Relaxed surfaces of DyHf4Ru5 (R-3m)

Miller indices refer to the conventional cell with roughly a = 4.6 Å, c = 28.3 Å. A slab's termination, or an adsorbate's site, needn't be the most stable one. Unless it was free, the lattice is the bulk crystal's, which may come from another functional.

A (11-20) slab (5 Dy, 20 Hf and 25 Ru atoms), relaxed in r2SCAN:
50
Lattice="7.9676 0 0 2.6559 9.4419 0 0 0 24.5402" pbc="T T F"
Dy 0 0 7.424
Hf 2.646 3.782 7.707
Hf 7.978 5.66 7.707
Ru 2.719 1.063 7.806
Hf 5.291 1.96 7.768
Ru 7.975 2.953 7.839
Ru 2.648 6.489 7.839
Hf 5.332 7.482 7.768
Ru 7.905 8.379 7.806
Ru 5.312 4.721 7.858
Ru 6.643 1.001 9.935
Hf 1.308 1.89 9.924
Hf 9.315 7.552 9.924
Ru 3.98 8.441 9.935
Dy 3.984 0 9.994
Ru 3.975 2.893 9.994
Hf 6.653 3.796 9.984
Ru 1.328 4.721 10
Hf 3.97 5.646 9.984
Ru 6.649 6.549 9.994
Dy 0 0 12.27
Ru 2.654 1.021 12.27
Hf 5.317 1.925 12.27
Ru 7.964 2.899 12.27
Hf 2.635 3.764 12.27
Ru 5.312 4.721 12.27
Hf 7.988 5.678 12.27
Ru 2.66 6.543 12.27
Hf 5.306 7.517 12.27
Ru 7.97 8.421 12.27
Dy 3.984 0 14.547
Ru 3.975 2.893 14.546
Ru 1.328 4.721 14.541
Ru 6.649 6.549 14.546
Ru 6.643 1.001 14.605
Hf 1.308 1.89 14.616
Hf 6.653 3.796 14.557
Hf 3.97 5.646 14.557
Hf 9.315 7.552 14.616
Ru 3.98 8.441 14.605
Ru 2.719 1.063 16.734
Ru 7.975 2.953 16.701
Ru 5.312 4.721 16.682
Ru 2.648 6.489 16.701
Ru 7.905 8.379 16.734
Hf 5.291 1.96 16.772
Hf 2.646 3.782 16.833
Hf 7.978 5.66 16.833
Hf 5.332 7.482 16.772
Dy 0 0 17.116

A (1 0 -1 10) slab (5 Dy, 20 Hf and 25 Ru atoms), relaxed in r2SCAN:
50
Lattice="4.6001 0 0 0 16.2939 0 0 0 24.7069" pbc="T T F"
Dy 2.3 9.836 7.458
Hf 2.3 0.111 7.769
Hf 2.3 3.326 7.815
Ru 0 11.553 7.845
Hf 2.3 13.178 7.802
Ru 0 14.833 7.838
Ru 0 1.724 7.918
Hf 2.3 6.53 7.87
Ru 0 8.074 7.94
Ru 0 4.932 7.972
Hf 0 0.096 10.01
Ru 2.3 1.756 10.014
Hf 0 9.82 9.962
Ru 2.3 14.781 9.986
Hf 0 3.337 10.07
Ru 2.3 4.954 10.099
Hf 0 6.585 10.101
Ru 2.3 8.174 10.093
Ru 2.3 11.403 10.055
Dy 0 13.096 10.052
Ru 0 1.74 12.31
Ru 0 5.001 12.338
Hf 2.3 9.82 12.301
Dy 2.3 0.06 12.353
Hf 2.3 3.352 12.351
Hf 2.3 6.594 12.405
Ru 0 8.207 12.353
Ru 0 11.413 12.369
Hf 2.3 13.062 12.356
Ru 0 14.674 12.397
Ru 2.3 8.24 14.614
Hf 0 9.83 14.606
Ru 2.3 11.46 14.608
Hf 0 13.077 14.637
Hf 0 0.024 14.697
Ru 2.3 1.633 14.721
Dy 0 3.319 14.655
Ru 2.3 5.011 14.651
Hf 0 6.594 14.745
Ru 2.3 14.658 14.693
Ru 0 11.482 16.735
Ru 0 8.34 16.767
Hf 2.3 9.884 16.836
Ru 0 14.69 16.789
Hf 2.3 0.009 16.938
Ru 0 1.581 16.869
Hf 2.3 3.236 16.905
Ru 0 4.862 16.862
Hf 2.3 13.088 16.892
Dy 2.3 6.578 17.249

A (0001) slab (2 Dy, 8 Hf and 10 Ru atoms), relaxed in r2SCAN with the first 10 atoms held:
20
Lattice="4.6001 0 0 -2.3001 3.9838 0 0 0 33.1982" pbc="T T F"
Hf 2.3 1.328 12.301
Ru 0 0 13.175
Hf 0 2.656 14.162
Ru 2.3 1.328 15.061
Dy 0 0 16.086
Ru 0 2.656 17.112
Hf 2.3 1.328 18.011
Ru 0 0 18.998
Hf 0 2.656 19.872
Ru 2.3 1.328 20.807
Ru 0 0 7.927
Hf 0 2.656 8.612
Ru 2.3 1.328 9.547
Hf 0 0 10.422
Ru 0 2.656 11.364
Hf 0 0 21.744
Ru 0 2.656 22.638
Hf 2.3 1.328 23.607
Ru 0 0 24.386
Dy 0 2.656 25.559

A (1 1 -2 18) slab (8 Dy, 32 Hf and 40 Ru atoms), relaxed in r2SCAN:
80
Lattice="7.9676 0 0 2.6559 16.7212 0 0 0 27.4182" pbc="T T F"
Ru 8.169 1.486 8.052
Hf 3.99 15.934 8.432
Hf 2.639 2.085 8.649
Ru 5.415 13.556 9.001
Dy 6.598 11.058 9.097
Ru 6.511 16.481 9.209
Ru 5.325 2.556 9.471
Hf 7.949 14.076 9.525
Hf 6.582 0.252 9.758
Ru 8.233 8.656 9.861
Hf 7.927 3.129 10.067
Dy 2.806 9.212 10.103
Ru 9.224 11.772 10.098
Hf 1.415 6.167 10.271
Ru 2.628 14.647 10.324
Ru 1.32 0.769 10.628
Ru 2.557 3.652 10.743
Hf 3.936 12.233 10.725
Ru 3.779 6.651 10.997
Hf 5.32 15.075 11.136
Ru 5.3 9.852 11.268
Hf 3.986 1.283 11.405
Dy 6.525 7.26 11.371
Hf 5.21 4.211 11.454
Ru 6.643 12.683 11.573
Ru 7.968 15.592 11.86
Hf 8.021 10.206 11.96
Ru 6.649 1.77 12.068
Ru 7.939 4.805 12.159
Hf 9.275 13.18 12.309
Ru 1.332 7.813 12.501
Hf 2.633 16.126 12.641
Ru 2.66 10.762 12.78
Hf 1.367 2.321 12.95
Dy 2.645 5.306 13.098
Ru 3.972 13.689 13.099
Hf 3.971 8.331 13.165
Ru 5.302 16.639 13.42
Hf 5.314 11.272 13.504
Ru 3.988 2.85 13.623
Ru 5.308 5.915 13.795
Hf 6.637 14.214 13.914
Ru 6.649 8.847 13.999
Hf 5.325 0.433 14.253
Dy 6.65 3.459 14.321
Ru 7.98 11.797 14.319
Hf 7.929 6.444 14.468
Ru 9.291 14.724 14.638
Hf 9.318 9.36 14.777
Ru 7.963 0.952 14.917
Hf 2.677 12.306 15.109
Ru 1.356 3.96 15.259
Ru 2.647 6.995 15.351
Hf 3.93 15.281 15.459
Ru 3.984 9.894 15.558
Ru 5.309 12.803 15.845
Dy 2.77 1.505 16.047
Hf 4.086 4.553 15.965
Hf 5.309 7.482 16.013
Ru 6.651 15.634 16.15
Hf 6.631 10.411 16.282
Ru 5.516 2.114 16.421
Ru 6.738 5.113 16.676
Hf 8.015 13.253 16.693
Ru 7.976 7.996 16.79
Hf 7.88 2.598 17.147
Ru 9.323 10.839 17.094
Ru 2.727 13.714 17.32
Dy 9.145 16.274 17.315
Hf 1.368 5.636 17.351
Ru 1.063 0.109 17.558
Hf 2.713 8.513 17.661
Ru 3.971 6.208 17.947
Hf 4.002 11.41 17.894
Ru 5.44 9.006 18.21
Dy 5.354 14.428 18.321
Ru 6.537 11.93 18.418
Hf 6.657 6.68 18.769
Hf 7.961 9.552 18.987
Ru 9.094 7.279 19.366

A (2 1 -3 16) slab (9 Dy, 36 Hf and 45 Ru atoms), relaxed in r2SCAN:
90
Lattice="12.1707 0 0 5.216 12.3952 0 0 0 26.2455" pbc="T T F"
Ru 11.994 6.264 7.952
Hf 9.586 5.323 8.108
Ru 6.77 4.346 8.419
Dy 10.394 8.496 8.371
Hf 4.341 3.304 8.536
Hf 11.379 1.253 8.945
Ru 1.674 2.248 8.868
Ru 7.883 7.226 8.939
Hf 5.228 6.292 9.076
Ru 8.593 0.459 9.188
Hf 11.244 11.763 9.32
Ru 2.728 5.222 9.387
Dy 6.109 9.55 9.357
Hf 12.22 4.254 9.483
Ru 8.859 10.562 9.545
Ru 9.637 3.286 9.772
Hf 6.988 2.281 9.983
Ru 3.605 8.199 10.009
Hf 13.05 7.264 10.117
Ru 4.411 1.277 10.213
Hf 1.824 0.172 10.392
Ru 10.436 6.281 10.439
Dy 14.015 10.404 10.456
Ru 16.635 11.594 10.556
Hf 7.808 5.276 10.697
Ru 5.189 4.227 10.946
Ru 11.351 9.331 10.98
Hf 2.571 3.196 11.182
Hf 8.687 8.353 11.224
Ru 12.144 2.189 11.323
Hf 9.544 1.096 11.521
Ru 6.105 7.264 11.547
Ru 6.96 0.071 11.702
Hf 3.486 6.242 11.768
Ru 13.019 5.204 12.003
Dy 9.569 11.41 12.001
Ru 6.943 10.302 12.171
Hf 10.432 4.162 12.253
Hf 4.382 9.312 12.299
Ru 7.802 3.178 12.452
Ru 13.917 8.24 12.606
Hf 5.158 2.117 12.787
Hf 11.305 7.244 12.832
Ru 2.606 1.12 12.965
Dy 0 0 13.123
Ru 8.693 6.198 13.123
Ru 14.781 11.275 13.28
Hf 6.082 5.151 13.413
Hf 12.229 10.278 13.459
Ru 3.47 4.155 13.639
Ru 9.585 9.217 13.793
Hf 13.004 3.084 13.946
Hf 6.955 8.234 13.992
Ru 10.443 2.093 14.074
Dy 7.817 0.986 14.244
Ru 4.368 7.191 14.242
Hf 13.901 6.153 14.477
Ru 10.427 12.324 14.544
Ru 11.281 5.131 14.698
Hf 7.843 11.299 14.724
Ru 5.243 10.206 14.922
Hf 8.699 4.042 15.021
Hf 14.815 9.199 15.063
Ru 6.036 3.064 15.265
Ru 12.198 8.168 15.299
Hf 9.579 7.119 15.549
Ru 0.752 0.801 15.689
Dy 3.371 1.991 15.789
Ru 6.951 6.114 15.807
Hf 15.563 12.224 15.854
Ru 12.976 11.118 16.032
Hf 4.336 5.132 16.128
Ru 13.781 4.197 16.237
Hf 10.399 10.114 16.263
Ru 7.749 9.11 16.474
Ru 8.528 1.833 16.7
Hf 5.166 8.141 16.762
Hf 6.143 0.632 16.926
Dy 11.277 2.845 16.889
Ru 14.659 7.174 16.858
Ru 8.794 11.936 17.058
Hf 12.159 6.104 17.17
Ru 9.503 5.169 17.307
Hf 6.008 11.142 17.301
Ru 15.713 10.147 17.377
Hf 13.046 9.091 17.71
Ru 10.616 8.049 17.826
Dy 6.993 3.9 17.875
Hf 7.801 7.073 18.138
Ru 5.392 6.131 18.293

A (11-23) slab (10 Dy, 40 Hf and 50 Ru atoms), relaxed in r2SCAN:
100
Lattice="9.8084 0 0 2.1574 15.7885 0 0 0 26.5135" pbc="T T F"
Dy 2.162 15.622 7.682
Ru 2.027 4.976 8.088
Ru 3.104 12.825 8.08
Hf 2.363 2.328 8.265
Hf 3.383 10.204 8.301
Ru 4.92 15.395 8.548
Hf 4.432 4.738 8.626
Ru 3.969 7.459 8.605
Hf 5.515 12.633 8.621
Ru 4.878 2.031 8.999
Ru 5.956 9.896 9.008
Hf 7.607 15.081 9.031
Hf 6.537 7.182 9.056
Ru 6.91 4.459 9.403
Ru 7.999 12.371 9.395
Hf 8.664 9.551 9.499
Hf 7.538 1.675 9.556
Dy 9.734 4.114 9.589
Dy 10.814 12.029 9.615
Ru 9.104 6.954 9.735
Ru 10.243 14.831 9.688
Ru 0.572 1.283 10.045
Ru 1.682 9.226 10.106
Hf 2.176 6.438 10.279
Hf 3.298 14.275 10.367
Ru 2.769 3.641 10.609
Ru 3.855 11.527 10.62
Hf 3.29 0.866 10.855
Hf 4.37 8.762 10.863
Ru 4.899 6.035 11.085
Ru 5.99 13.929 11.073
Hf 5.434 3.281 11.316
Hf 6.532 11.164 11.297
Ru 5.947 0.514 11.495
Ru 7.034 8.415 11.498
Hf 7.63 5.663 11.667
Hf 8.7 13.551 11.675
Ru 8.131 2.907 11.876
Ru 9.213 10.804 11.866
Dy 9.824 8.046 12.139
Dy 8.742 0.143 12.157
Ru 10.41 5.256 12.312
Ru 11.48 13.151 12.331
Hf 1.093 2.57 12.502
Hf 2.167 10.459 12.511
Ru 2.782 7.655 12.824
Ru 3.866 15.557 12.817
Hf 3.249 4.937 13.002
Hf 4.346 12.816 13.03
Ru 3.825 2.158 13.257
Ru 4.904 10.052 13.257
Hf 5.463 7.288 13.484
Hf 6.559 15.167 13.511
Ru 5.942 4.548 13.697
Ru 7.027 12.449 13.689
Hf 6.558 1.745 14.012
Hf 7.641 9.645 14.002
Ru 8.137 6.953 14.182
Ru 9.207 14.848 14.202
Dy 8.718 4.173 14.356
Dy 9.793 12.059 14.374
Ru 9.329 1.408 14.637
Ru 10.404 9.3 14.647
Hf 1.109 6.554 14.838
Hf 2.178 14.441 14.847
Ru 1.704 3.802 15.019
Ru 2.775 11.689 15.015
Hf 2.217 1.034 15.198
Hf 3.276 8.94 15.216
Ru 3.818 6.175 15.441
Ru 4.909 14.069 15.428
Hf 4.361 3.45 15.658
Hf 5.439 11.342 15.65
Ru 4.882 0.675 15.905
Ru 5.953 8.577 15.894
Hf 6.51 5.829 16.147
Hf 7.632 13.666 16.235
Ru 8.126 10.879 16.408
Ru 7.079 3.033 16.469
Ru 9.374 5.274 16.825
Ru 10.513 13.15 16.778
Dy 7.725 0.202 16.924
Dy 8.803 8.075 16.899
Hf 9.922 2.64 16.957
Hf 10.953 10.553 17.015
Ru 1.809 7.733 17.119
Ru 2.899 15.645 17.11
Ru 2.773 2.285 17.514
Hf 2.201 5.023 17.483
Ru 3.852 10.208 17.505
Hf 3.272 12.922 17.458
Hf 4.294 7.471 17.893
Ru 5.84 12.646 17.908
Hf 5.376 15.366 17.887
Ru 4.888 4.71 17.965
Hf 5.288 1.988 18.248
Hf 6.425 9.9 18.212
Ru 6.704 7.279 18.433
Ru 7.782 15.129 18.426
Dy 7.646 4.482 18.831

A (11-26) slab (5 Dy, 20 Hf and 25 Ru atoms), relaxed in r2SCAN:
50
Lattice="7.9676 0 0 2.6559 10.5029 0 0 0 26.8478" pbc="T T F"
Ru 5.513 7.692 7.95
Hf 7.973 8.359 8.273
Ru 2.76 9.2 8.771
Hf 5.345 9.978 8.964
Dy 6.696 5.402 9.088
Ru 5.306 0.178 9.522
Hf 7.946 1.114 9.767
Ru 9.186 6.613 9.772
Hf 4.004 7.276 10.085
Ru 2.602 1.732 10.295
Hf 5.275 2.652 10.63
Ru 6.625 8.077 10.607
Ru 7.837 3.517 10.94
Dy 2.576 4.434 11.043
Hf 9.32 8.914 11.036
Ru 3.982 9.726 11.439
Ru 5.292 5.339 11.672
Hf 3.969 0.041 11.866
Hf 7.94 6.162 12.111
Ru 6.66 0.873 12.221
Ru 2.669 7.033 12.576
Hf 1.363 1.778 12.684
Ru 3.964 2.567 13.028
Hf 5.286 7.829 12.979
Dy 6.64 3.451 13.424
Ru 7.968 8.703 13.424
Ru 1.348 4.335 13.82
Hf 2.682 9.577 13.869
Hf 3.949 5.125 14.163
Ru 5.298 10.372 14.271
Ru 6.619 6.03 14.627
Hf 5.34 0.74 14.737
Hf 9.31 6.862 14.982
Ru 7.988 1.563 15.176
Ru 3.986 7.68 15.408
Dy 2.735 2.468 15.805
Hf 6.615 8.491 15.812
Ru 5.442 3.386 15.908
Hf 8.005 4.25 16.217
Ru 9.31 9.328 16.241
Ru 2.71 5.171 16.553
Hf 3.964 10.13 16.763
Ru 4.093 0.289 17.076
Hf 5.334 5.788 17.081
Ru 7.973 6.724 17.326
Dy 6.583 1.5 17.76
Hf 2.623 7.427 17.884
Ru 5.208 8.205 18.077
Hf 7.962 9.047 18.575
Ru 10.422 9.713 18.898

A (10-14) slab (3 Dy, 12 Hf and 15 Ru atoms), relaxed in r2SCAN:
30
Lattice="4.6001 0 0 0 10.8335 0 0 0 26.3733" pbc="T T F"
Ru 0 0.439 8.055
Hf 2.3 1.846 8.521
Ru 0 3.296 9.15
Hf 0 8.907 9.173
Dy 2.3 5.12 9.354
Ru 2.3 10.318 9.857
Ru 0 6.56 10.424
Hf 0 1.003 10.522
Ru 2.3 2.463 11.119
Hf 2.3 7.893 11.098
Hf 0 4.014 11.677
Ru 0 9.418 11.799
Ru 2.3 5.38 12.458
Hf 2.3 -0.001 12.555
Ru 0 1.51 13.187
Dy 0 6.927 13.187
Hf 2.3 3.021 13.818
Ru 2.3 8.474 13.915
Ru 0 4.435 14.574
Hf 0 9.84 14.697
Ru 2.3 0.558 15.254
Hf 2.3 5.961 15.275
Hf 0 2.017 15.851
Ru 0 7.293 15.949
Ru 2.3 3.536 16.517
Dy 2.3 8.734 17.02
Hf 0 4.946 17.201
Ru 0 10.557 17.223
Hf 2.3 1.174 17.853
Ru 0 2.581 18.318

A (11-23) slab (5 Dy, 20 Hf and 25 Ru atoms), relaxed in r2SCAN with the first 18 atoms held:
50
Lattice="7.9676 0 0 -1.3279 9.718 0 0 0 26.2708" pbc="T T F"
Hf 3.984 4.951 11.243
Ru 6.64 5.801 11.45
Hf 1.328 6.76 11.684
Ru 3.984 7.633 11.897
Dy 6.64 8.629 12.139
Ru 1.328 9.626 12.382
Hf 5.312 0.781 12.595
Ru 0 1.74 12.828
Hf 2.656 2.589 13.035
Ru 5.312 3.498 13.257
Hf 0 4.407 13.478
Ru 2.656 5.256 13.685
Hf 5.312 6.215 13.919
Ru 0 7.088 14.131
Dy 2.656 8.085 14.374
Ru 5.312 9.081 14.617
Hf 1.328 0.237 14.83
Ru 3.984 1.196 15.063
Dy 0.166 0.03 7.679
Ru 2.769 1.308 8.104
Hf 5.35 2.014 8.259
Ru -0.016 2.774 8.536
Hf 2.63 3.739 8.603
Ru 5.291 4.561 8.963
Hf -0.048 5.502 9.013
Ru 2.577 6.246 9.369
Hf 5.282 7.247 9.532
Dy 2.583 9.093 9.642
Ru -0.139 8.139 9.685
Ru 6.624 0.394 10.067
Hf 1.346 1.33 10.38
Ru 3.993 2.253 10.628
Hf 6.658 3.13 10.836
Ru 1.32 4.043 11.059
Hf 6.638 2.059 15.249
Ru 1.329 2.97 15.439
Hf 3.961 3.869 15.672
Ru 6.633 4.751 15.881
Hf 1.36 5.707 16.21
Ru 4.059 6.592 16.383
Dy 6.729 7.631 16.788
Ru 1.478 8.659 16.775
Hf 3.981 9.433 17.022
Ru 0.037 0.764 17.119
Hf 2.673 1.518 17.478
Ru 5.302 2.474 17.538
Hf -0.044 3.277 17.898
Ru 2.582 4.095 17.915
Hf 5.285 5.083 18.199
Ru -0.144 5.714 18.395

A (10-10) slab (8 Dy, 32 Hf and 40 Ru atoms), relaxed in r2SCAN:
80
Lattice="4.6001 0 0 0 28.3258 0 0 0 24.6356" pbc="T T F"
Dy 0 28.291 7.598
Hf 0 5.583 7.818
Hf 0 11.451 7.815
Hf 0 16.91 7.815
Hf 0 22.671 7.833
Ru 0 8.228 7.898
Ru 0 14.259 7.911
Ru 0 20.11 7.877
Ru 0 2.954 7.958
Ru 0 25.413 8.001
Dy 2.3 9.309 8.773
Hf 2.3 15.04 8.925
Hf 2.3 20.782 8.942
Ru 2.3 0.868 9.041
Hf 2.3 3.679 8.983
Ru 2.3 6.416 9.022
Ru 2.3 12.258 8.977
Ru 2.3 17.776 8.969
Hf 2.3 26.353 9.049
Ru 2.3 23.542 9.077
Ru 0 10.465 10.214
Hf 0 1.878 10.34
Hf 0 7.53 10.331
Hf 0 13.267 10.331
Ru 0 16.018 10.325
Dy 0 18.925 10.32
Ru 0 4.717 10.353
Ru 0 21.808 10.367
Hf 0 24.569 10.406
Ru 0 27.345 10.353
Hf 2.3 11.32 11.543
Ru 2.3 2.903 11.649
Hf 2.3 5.649 11.626
Ru 2.3 8.445 11.582
Ru 2.3 14.175 11.609
Hf 2.3 16.957 11.608
Hf 2.3 22.65 11.64
Ru 2.3 19.916 11.663
Ru 2.3 25.44 11.713
Dy 2.3 28.312 11.683
Ru 0 12.328 12.922
Hf 0 3.793 13.01
Ru 0 6.539 12.986
Dy 0 9.456 12.953
Hf 0 15.118 12.995
Ru 0 17.852 12.973
Hf 0 20.811 13.028
Ru 0 23.593 13.026
Ru 0 0.997 13.054
Hf 0 26.448 13.092
Hf 2.3 13.199 14.23
Hf 2.3 1.912 14.304
Ru 2.3 4.725 14.282
Hf 2.3 7.564 14.296
Ru 2.3 10.423 14.282
Ru 2.3 15.96 14.269
Dy 2.3 18.842 14.316
Ru 2.3 21.749 14.31
Hf 2.3 24.5 14.305
Ru 2.3 27.303 14.422
Ru 0 3.026 15.613
Ru 0 8.574 15.594
Hf 0 11.414 15.587
Ru 0 14.226 15.558
Hf 0 5.763 15.652
Hf 0 16.986 15.694
Ru 0 19.992 15.666
Hf 0 22.727 15.71
Ru 0 25.509 15.659
Dy 0 0.133 15.863
Ru 2.3 12.354 16.634
Ru 2.3 1.214 16.738
Ru 2.3 6.488 16.677
Ru 2.3 23.508 16.725
Hf 2.3 3.859 16.817
Hf 2.3 15.097 16.802
Ru 2.3 17.657 16.758
Hf 2.3 20.857 16.82
Hf 2.3 26.316 16.821
Dy 2.3 9.477 17.038

A (13-41) slab (10 Dy, 40 Hf and 50 Ru atoms), relaxed in r2SCAN with the first 38 atoms held:
100
Lattice="11.7697 0 0 1.8811 13.3157 0 0 0 26.2717" pbc="T T F"
Hf 3.634 7.466 11.091
Ru 6 9.223 11.206
Hf 8.214 10.867 11.314
Ru 10.416 12.503 11.421
Dy 10.871 0.922 11.534
Ru 1.437 2.656 11.648
Hf 3.639 4.291 11.755
Ru 5.853 5.936 11.862
Hf 8.219 7.693 11.977
Ru 10.463 9.359 12.086
Hf 12.706 11.025 12.195
Ru 3.303 12.783 12.31
Hf 3.636 1.111 12.418
Ru 5.838 2.746 12.525
Dy 8.174 4.481 12.638
Ru 10.51 6.215 12.752
Hf 12.712 7.851 12.859
Ru 3.156 9.495 12.966
Hf 5.523 11.252 13.081
Ru 7.766 12.918 13.19
Hf 8.128 1.269 13.299
Ru 10.495 3.026 13.414
Hf 0.939 4.67 13.522
Ru 3.141 6.306 13.629
Dy 5.477 8.04 13.742
Ru 7.813 9.775 13.856
Hf 10.015 11.41 13.963
Ru 12.229 13.054 14.07
Hf 0.945 1.496 14.185
Ru 3.188 3.162 14.294
Hf 5.431 4.828 14.403
Ru 7.798 6.586 14.518
Hf 10.012 8.23 14.626
Ru 12.214 9.865 14.733
Dy 2.78 11.6 14.846
Ru 3.235 0.018 14.96
Hf 5.437 1.654 15.067
Ru 7.651 3.298 15.175
Ru 11.606 8.485 7.933
Hf 1.805 10.096 7.974
Ru 4.442 11.919 8.125
Hf 4.518 0.235 8.172
Dy 9.061 3.678 8.164
Ru 6.853 1.813 8.39
Hf 1.869 6.936 8.505
Ru 11.557 5.264 8.594
Ru 3.932 8.631 8.698
Hf 6.432 10.376 8.737
Hf 8.999 0.362 8.933
Ru 8.581 12.048 8.947
Ru 11.308 2.118 9.122
Hf 1.824 3.716 9.135
Dy 6.406 7.045 9.111
Ru 3.944 5.365 9.379
Hf 10.838 10.463 9.507
Ru 8.608 8.866 9.566
Hf 1.758 0.549 9.703
Ru 13.059 12.094 9.652
Ru 4.023 2.192 9.925
Hf 6.282 3.854 9.997
Ru 8.611 5.593 10.135
Hf 10.851 7.292 10.161
Ru 1.345 8.961 10.379
Dy 3.685 10.697 10.463
Ru 5.997 12.422 10.592
Hf 6.343 0.734 10.689
Ru 8.579 2.405 10.757
Hf 10.901 4.128 10.872
Ru 1.385 5.805 11.031
Hf 9.972 5.065 15.289
Ru 12.259 6.704 15.357
Hf 2.744 8.396 15.505
Ru 5.072 10.12 15.626
Hf 7.31 11.786 15.691
Ru 7.654 0.101 15.792
Dy 9.956 1.828 15.875
Ru 0.574 3.56 16.098
Hf 2.811 5.242 16.248
Ru 5.031 6.925 16.247
Hf 7.359 8.672 16.382
Ru 9.622 10.339 16.457
Hf 11.888 11.976 16.68
Ru 0.583 0.458 16.757
Hf 2.827 2.035 16.811
Ru 5.02 3.651 16.788
Ru 9.717 7.151 17.013
Dy 7.24 5.491 17.282
Hf 11.818 8.823 17.25
Ru 2.34 10.428 17.254
Ru 5.045 0.482 17.424
Hf 4.659 12.171 17.466
Hf 7.229 2.139 17.637
Ru 9.76 3.864 17.724
Hf 11.758 5.636 17.82
Ru 2.064 7.259 17.776
Ru 6.802 10.717 17.995
Ru 9.237 0.635 18.234
Dy 4.598 8.864 18.212
Hf 9.132 12.297 18.213
Hf 11.676 2.337 18.389

A (21-34) slab (7 Dy, 28 Hf and 35 Ru atoms), relaxed in r2SCAN:
70
Lattice="9.8084 0 0 2.1574 11.978 0 0 0 25.9114" pbc="T T F"
Ru 6.916 7.509 8.011
Hf 7.482 4.929 8.112
Ru 7.789 2.276 8.395
Hf 4.376 8.08 8.421
Dy 11.01 11.294 8.457
Ru 4.903 5.37 8.777
Hf 5.367 2.573 8.88
Ru 1.79 8.471 8.993
Hf 2.227 5.808 9.169
Ru 8.075 11.799 9.296
Hf 8.652 9.015 9.459
Ru 2.873 3.002 9.574
Hf 3.249 0.231 9.7
Dy 9.872 3.407 9.741
Ru 9.206 6.248 9.71
Ru 5.945 9.528 10.096
Ru 0.628 0.68 10.321
Hf 6.52 6.796 10.414
Ru 7.028 4.052 10.627
Hf 3.27 10.016 10.623
Hf 7.597 1.274 10.84
Ru 3.855 7.279 10.932
Ru 10.29 10.525 11.138
Hf 4.342 4.524 11.228
Ru 4.899 1.76 11.496
Dy 10.874 7.763 11.5
Ru 1.67 4.999 11.721
Hf 7.619 11.016 11.762
Hf 2.192 2.244 12.029
Ru 8.123 8.286 12.085
Hf 8.724 5.447 12.302
Ru 4.959 11.491 12.353
Ru 9.199 2.768 12.612
Hf 5.437 8.771 12.692
Dy 0 0 12.956
Ru 5.983 5.989 12.956
Hf 6.529 3.207 13.22
Ru 2.767 9.21 13.299
Ru 7.007 0.487 13.559
Hf 3.241 6.531 13.609
Ru 3.843 3.692 13.826
Hf 9.774 9.734 13.883
Hf 4.347 0.962 14.15
Ru 10.295 6.979 14.191
Dy 1.092 4.215 14.412
Ru 7.067 10.218 14.415
Hf 7.624 7.454 14.684
Ru 1.676 1.453 14.774
Ru 8.111 4.699 14.98
Hf 4.369 10.704 15.072
Hf 8.696 1.962 15.288
Ru 4.938 7.926 15.284
Hf 5.446 5.182 15.497
Ru 11.338 11.298 15.591
Ru 6.021 2.45 15.815
Ru 2.759 5.73 16.201
Dy 2.094 8.571 16.17
Hf 8.717 11.747 16.211
Ru 9.093 8.976 16.337
Hf 3.314 2.963 16.452
Ru 3.891 0.179 16.616
Hf 9.739 6.17 16.742
Ru 10.176 3.507 16.918
Hf 6.599 9.405 17.031
Ru 7.063 6.608 17.134
Dy 0.956 0.684 17.455
Hf 7.59 3.898 17.49
Ru 4.177 9.702 17.517
Hf 4.484 7.049 17.8
Ru 5.05 4.469 17.9
